Relaxed surfaces of ZrCu2As2 (Pnma)

Miller indices refer to the conventional cell with roughly a = 8.9 Å, b = 3.8 Å, c = 9.7 Å. A slab's termination, or an adsorbate's site, needn't be the most stable one. Unless it was free, the lattice is the bulk crystal's, which may come from another functional.

A (011) slab (24 As, 24 Cu and 12 Zr atoms), relaxed in RPBE with the first 24 atoms held:
60
Lattice="9.2334 0 0 0 10.4871 0 0 0 26.1559" pbc="T T F"
Zr 2.25 2.965 11.117
Zr 2.367 8.209 11.117
Zr 6.867 3.726 11.422
Zr 6.984 8.969 11.422
Cu 4.235 5.009 11.935
Cu 0.381 10.253 11.935
As 2.704 0.408 12.192
As 1.913 5.651 12.192
Cu 5.277 0.949 12.408
Cu 8.573 6.192 12.408
As 9.015 2.214 12.915
As 4.835 7.458 12.915
As 4.398 3.029 13.241
As 0.218 8.273 13.241
Cu 0.66 4.295 13.747
Cu 3.956 9.538 13.747
As 7.32 4.836 13.964
As 6.53 10.079 13.964
Cu 8.852 0.234 14.221
Cu 4.998 5.478 14.221
Zr 2.25 1.518 14.734
Zr 2.367 6.761 14.734
Zr 6.867 2.278 15.039
Zr 6.984 7.522 15.039
As 3.149 1.2 7.358
As 1.468 6.444 7.358
Zr 2.393 3.826 7.957
Zr 2.223 9.07 7.957
Cu 1.283 1.272 8.817
Cu 3.334 6.515 8.817
Cu 4.802 2.221 8.873
Cu 9.048 7.464 8.873
As 0.115 3.423 9.171
As 4.501 8.667 9.171
As 4.415 4.452 9.593
As 0.202 9.696 9.593
Cu 3.605 0.342 9.942
Cu 1.012 5.585 9.942
As 6.352 1.019 10.259
As 7.498 6.263 10.259
Cu 8.681 1.624 10.564
Cu 5.17 6.867 10.564
Cu 4.064 3.62 15.592
Cu 0.553 8.863 15.592
As 1.735 4.224 15.896
As 2.882 9.468 15.896
Cu 8.222 4.902 16.214
Cu 5.629 10.145 16.214
As 9.032 0.791 16.563
As 4.818 6.035 16.563
As 4.732 1.82 16.984
As 9.118 7.064 16.984
Cu 0.185 3.023 17.282
Cu 5.9 3.972 17.339
Cu 4.432 8.267 17.282
Cu 7.95 9.216 17.339
Zr 7.01 1.417 18.199
Zr 6.84 6.661 18.199
As 7.766 4.043 18.798
As 6.085 9.287 18.798

A (011) slab (24 As, 24 Cu and 12 Zr atoms), relaxed in RPBE with the first 30 atoms held:
60
Lattice="9.2334 0 0 0 10.4871 0 0 0 26.1559" pbc="T T F"
As 3.149 1.2 6.108
As 1.468 6.444 6.108
Zr 2.393 3.826 6.707
Zr 2.223 9.07 6.707
Cu 1.283 1.272 7.567
Cu 4.802 2.221 7.623
Cu 3.334 6.515 7.567
Cu 9.048 7.464 7.623
As 0.115 3.423 7.921
As 4.501 8.667 7.921
As 4.415 4.452 8.343
As 0.202 9.696 8.343
Cu 3.605 0.342 8.692
Cu 1.012 5.585 8.692
As 6.352 1.019 9.009
As 7.498 6.263 9.009
Cu 8.681 1.624 9.314
Cu 5.17 6.867 9.314
Zr 2.25 2.965 9.867
Zr 2.367 8.209 9.867
Zr 6.867 3.726 10.172
Zr 6.984 8.969 10.172
Cu 4.235 5.009 10.685
Cu 0.381 10.253 10.685
As 2.704 0.408 10.942
As 1.913 5.651 10.942
Cu 5.277 0.949 11.158
Cu 8.573 6.192 11.158
As 9.015 2.214 11.665
As 4.835 7.458 11.665
As 4.327 3.03 12.033
As 0.29 8.273 12.033
Cu 0.763 4.249 12.515
Cu 3.854 9.493 12.515
As 7.446 4.824 12.734
As 6.405 10.067 12.734
Cu 8.74 0.199 12.923
Cu 5.11 5.442 12.923
Zr 2.202 1.531 13.542
Zr 6.659 2.278 13.534
Zr 2.415 6.774 13.542
Zr 7.192 7.522 13.534
Cu 4.012 3.73 14.364
Cu 0.605 8.973 14.364
As 1.717 4.262 14.701
As 2.9 9.506 14.701
Cu 8.203 4.901 15.015
Cu 5.647 10.145 15.015
As 8.972 0.861 15.232
As 4.879 6.105 15.232
As 4.709 1.857 15.667
As 9.141 7.101 15.667
Cu 5.888 4.004 16.036
Cu 7.962 9.247 16.036
Cu 0.195 3.036 16.074
Cu 4.421 8.279 16.074
Zr 6.992 1.469 16.879
Zr 6.859 6.712 16.879
As 7.732 4.084 17.532
As 6.119 9.327 17.532
